Relaxed surfaces of YPd2In2 (P21/m)

Miller indices refer to the conventional cell with roughly a = 5.4 Å, b = 4.7 Å, c = 9.0 Å, beta = 106.3°. A slab's termination, or an adsorbate's site, needn't be the most stable one. Unless it was free, the lattice is the bulk crystal's, which may come from another functional.

A (010) slab (8 In, 8 Pd and 4 Y atoms), relaxed in RPBE with the first 10 atoms held:
20
Lattice="5.3835 0 0 -2.5929 8.7183 0 0 0 22.4902" pbc="T T F"
In 1.864 0.307 10.047
Pd 4.603 0.838 10.047
In 3.242 3.27 10.047
Pd 0.552 4.005 10.047
Y 2.351 6.432 10.047
Y 0.44 2.286 12.443
Pd 2.239 4.714 12.443
In -0.451 5.448 12.443
Pd -1.813 7.88 12.443
In 0.926 8.411 12.443
In 0.814 8.654 7.312
Y 0.498 2.282 7.791
Pd 2.265 4.778 7.774
In -0.419 5.6 7.787
Pd -1.908 7.974 7.763
Pd 4.698 0.744 14.727
In 3.21 3.118 14.703
Pd 0.525 3.94 14.716
Y 2.292 6.437 14.699
In 1.977 0.064 15.178

A (010) slab (8 In, 8 Pd and 4 Y atoms), relaxed in RPBE with the first 10 atoms held:
20
Lattice="5.3835 0 0 -2.5929 8.7183 0 0 0 22.4902" pbc="T T F"
In 0.814 8.654 6.062
Y 0.498 2.282 6.541
Pd 2.265 4.778 6.524
In -0.419 5.6 6.537
Pd -1.908 7.974 6.513
In 1.864 0.307 8.797
Pd 4.603 0.838 8.797
In 3.242 3.27 8.797
Pd 0.552 4.005 8.797
Y 2.351 6.432 8.797
Y 0.525 2.249 11.236
Pd 2.244 4.751 11.16
In -0.446 5.506 11.203
Pd -1.899 7.89 11.224
In 0.825 8.619 11.257
In 3.229 3.196 13.445
Y 2.213 6.499 13.425
Pd 4.679 0.808 13.54
Pd 0.542 3.964 13.46
In 1.942 0.128 14.02

A (010) slab with S added as an adsorbate (16 In, 16 Pd, 1 S and 8 Y atoms), relaxed in RPBE with the first 20 atoms held:
41
Lattice="2.7906 8.7183 0 -10.767 0 0 0 0 22.4902" pbc="T T F"
In -4.57 8.654 6.062
In 0.814 8.654 6.062
Y -4.885 2.282 6.541
Y 0.498 2.282 6.541
Pd -8.502 4.778 6.524
Pd -3.118 4.778 6.524
In -5.803 5.6 6.537
In -0.419 5.6 6.537
Pd -7.291 7.974 6.513
Pd -1.908 7.974 6.513
In -8.903 0.307 8.797
In -3.519 0.307 8.797
Pd -6.164 0.838 8.797
Pd -0.78 0.838 8.797
In -7.525 3.27 8.797
In -2.142 3.27 8.797
Pd -4.832 4.005 8.797
Pd 0.552 4.005 8.797
Y -8.416 6.432 8.797
Y -3.033 6.432 8.797
In -5.824 5.502 11.019
Y -4.763 2.232 11.197
Y 0.407 2.247 11.192
Pd -8.542 4.828 11.213
Pd -3.144 4.822 11.228
In -0.464 5.494 11.226
Pd -7.253 7.9 11.219
Pd -1.933 7.865 11.229
In 0.832 8.434 11.272
In -4.56 8.678 11.253
In -7.537 3.17 13.25
In -2.225 3.217 13.39
Pd 0.531 3.838 13.433
Pd -0.801 0.795 13.516
Pd -6.081 0.886 13.527
Pd -4.932 4.003 13.459
Y -8.103 6.477 13.592
Y -3.532 6.624 13.55
In -3.486 0.14 13.984
In -8.907 0.475 14.044
S -5.796 6.161 14.834

A (010) slab (16 In, 16 Pd and 8 Y atoms), relaxed in RPBE with the first 20 atoms held:
40
Lattice="2.7906 8.7183 0 -10.767 0 0 0 0 22.4902" pbc="T T F"
In -4.57 8.654 6.062
In 0.814 8.654 6.062
Y -4.885 2.282 6.541
Y 0.498 2.282 6.541
Pd -8.502 4.778 6.524
Pd -3.118 4.778 6.524
In -5.803 5.6 6.537
In -0.419 5.6 6.537
Pd -7.291 7.974 6.513
Pd -1.908 7.974 6.513
In -8.903 0.307 8.797
In -3.519 0.307 8.797
Pd -6.164 0.838 8.797
Pd -0.78 0.838 8.797
In -7.525 3.27 8.797
In -2.142 3.27 8.797
Pd -4.832 4.005 8.797
Pd 0.552 4.005 8.797
Y -8.416 6.432 8.797
Y -3.033 6.432 8.797
Y -4.87 2.248 11.234
Y 0.52 2.247 11.235
Pd -8.524 4.75 11.162
Pd -3.143 4.749 11.161
In -5.835 5.507 11.185
In -0.451 5.506 11.174
Pd -7.296 7.886 11.213
Pd -1.907 7.887 11.214
In -4.565 8.609 11.255
In 0.817 8.622 11.258
Pd 0.518 3.978 13.445
Y -8.565 6.51 13.418
Y -3.165 6.505 13.419
Pd -6.103 0.812 13.541
Pd -0.714 0.815 13.546
In -7.56 3.197 13.455
In -2.175 3.197 13.454
Pd -4.863 3.972 13.45
In -8.836 0.128 14.009
In -3.453 0.146 14.013
